Relaxed surfaces of SbLi2Pt (F-43m)

Miller indices refer to the conventional cell with roughly a = 6.3 Å. A slab's termination, or an adsorbate's site, needn't be the most stable one. Unless it was free, the lattice is the bulk crystal's, which may come from another functional.

A (111) slab (4 Li, 2 Pt and 2 Sb atoms), relaxed in RPBE with the first 4 atoms held:
8
Lattice="4.5376 0 0 -2.2688 3.9297 0 0 0 20.7637" pbc="T T F"
Sb 0 0 8.992
Li 0 2.62 9.919
Li 2.269 1.31 10.845
Pt 0 0 11.771
Li 0 2.62 7.282
Pt 2.269 1.31 8.357
Sb 0 2.62 12.694
Li 2.269 1.31 13.573

A (111) slab (4 Li, 2 Pt and 2 Sb atoms), relaxed in RPBE with the first 4 atoms held:
8
Lattice="4.5376 0 0 -2.2688 3.9297 0 0 0 20.7637" pbc="T T F"
Li 0 2.62 6.032
Pt 2.269 1.31 7.107
Sb 0 0 7.742
Li 0 2.62 8.669
Li 2.269 1.31 9.738
Pt 0 0 10.626
Sb 0 2.62 11.485
Li 2.269 1.31 12.42

A (111) slab (4 Li, 2 Pt and 2 Sb atoms), relaxed in RPBE with the first 4 atoms held:
8
Lattice="4.5376 0 0 -2.2688 3.9297 0 0 0 20.7637" pbc="T T F"
Li 2.269 1.31 5.941
Sb 0 2.62 6.819
Pt 0 0 7.742
Li 2.269 1.31 8.669
Li 0 2.62 9.587
Sb 0 0 10.798
Pt 2.269 1.31 11.247
Li 0 2.62 12.331

A (111) slab with H added as an adsorbate (1 H, 12 Li, 6 Pt and 6 Sb atoms), relaxed in RPBE with the first 12 atoms held:
25
Lattice="0 7.8594 0 -6.8064 3.9297 0 0 0 20.7637" pbc="T T F"
Li -2.269 1.31 5.941
Li -4.538 5.24 5.941
Li 0 5.24 5.941
Sb -4.538 2.62 6.819
Sb 0 2.62 6.819
Sb -2.269 6.549 6.819
Pt 0 0 7.742
Pt -2.269 3.93 7.742
Pt -4.538 7.859 7.742
Li -2.269 1.31 8.669
Li -4.538 5.24 8.669
Li 0 5.24 8.669
Li -6.536 6.722 9.678
Li -2.57 6.724 9.659
Li -4.552 10.158 9.678
Sb -2.261 3.951 10.591
Sb -0.015 7.843 10.591
Pt -2.281 1.334 11.216
Pt -4.564 5.238 11.216
Pt -0.02 5.251 11.545
Sb -4.535 7.858 11.64
Li -0.162 2.559 12.374
Li -4.566 2.79 12.374
Li -2.197 6.508 12.39
H -0.606 5.589 13.038

A (111) slab with H added as an adsorbate (1 H, 12 Li, 6 Pt and 6 Sb atoms), relaxed in RPBE with the first 12 atoms held:
25
Lattice="0 7.8594 0 -6.8064 3.9297 0 0 0 20.7637" pbc="T T F"
Li -4.538 2.62 6.032
Li 0 2.62 6.032
Li -2.269 6.549 6.032
Pt -2.269 1.31 7.107
Pt -4.538 5.24 7.107
Pt 0 5.24 7.107
Sb 0 0 7.742
Sb -2.269 3.93 7.742
Sb -4.538 7.859 7.742
Li -4.538 2.62 8.669
Li 0 2.62 8.669
Li -2.269 6.549 8.669
Li -2.118 1.223 9.828
Li -4.689 5.152 9.828
Li 0 5.414 9.828
Pt -2.269 3.93 10.46
Pt -4.538 7.859 10.46
Sb -4.415 2.549 11.497
Sb 0 2.761 11.497
Sb -2.391 6.479 11.497
Pt 0 0 11.578
Li -2.217 1.28 12.585
Li -4.589 5.21 12.585
Li 0 5.299 12.585
H 0 0 13.165

A (111) slab (12 Li, 6 Pt and 6 Sb atoms), relaxed in RPBE with the first 12 atoms held:
24
Lattice="0 7.8594 0 -6.8064 3.9297 0 0 0 20.7637" pbc="T T F"
Li -2.269 1.31 5.941
Li -4.538 5.24 5.941
Li 0 5.24 5.941
Sb -4.538 2.62 6.819
Sb 0 2.62 6.819
Sb -2.269 6.549 6.819
Pt 0 0 7.742
Pt -2.269 3.93 7.742
Pt -4.538 7.859 7.742
Li -2.269 1.31 8.669
Li -4.538 5.24 8.669
Li 0 5.24 8.669
Li -6.397 6.787 9.718
Li -2.683 6.789 9.72
Li -4.538 10.006 9.718
Sb -0.003 0.001 10.588
Sb -2.271 3.932 10.588
Pt -4.542 5.285 11.278
Pt -6.769 9.148 11.28
Pt -2.311 9.15 11.278
Sb -4.538 7.86 11.998
Li -0.184 2.517 12.333
Li -4.541 2.831 12.333
Li -2.088 6.445 12.333

A (111) slab (12 Li, 6 Pt and 6 Sb atoms), relaxed in RPBE with the first 12 atoms held:
24
Lattice="0 7.8594 0 -6.8064 3.9297 0 0 0 20.7637" pbc="T T F"
Li -4.538 2.62 6.032
Li 0 2.62 6.032
Li -2.269 6.549 6.032
Pt -2.269 1.31 7.107
Pt -4.538 5.24 7.107
Pt 0 5.24 7.107
Sb 0 0 7.742
Sb -2.269 3.93 7.742
Sb -4.538 7.859 7.742
Li -4.538 2.62 8.669
Li 0 2.62 8.669
Li -2.269 6.549 8.669
Li -2.123 1.226 9.828
Li -4.683 5.156 9.828
Li 0 5.408 9.828
Pt -2.269 3.93 10.503
Pt -4.538 7.859 10.503
Pt 0 0 11.443
Sb -4.467 2.579 11.504
Sb 0 2.701 11.504
Sb -2.339 6.509 11.504
Li -2.234 1.29 12.547
Li -4.572 5.22 12.547
Li 0 5.28 12.547
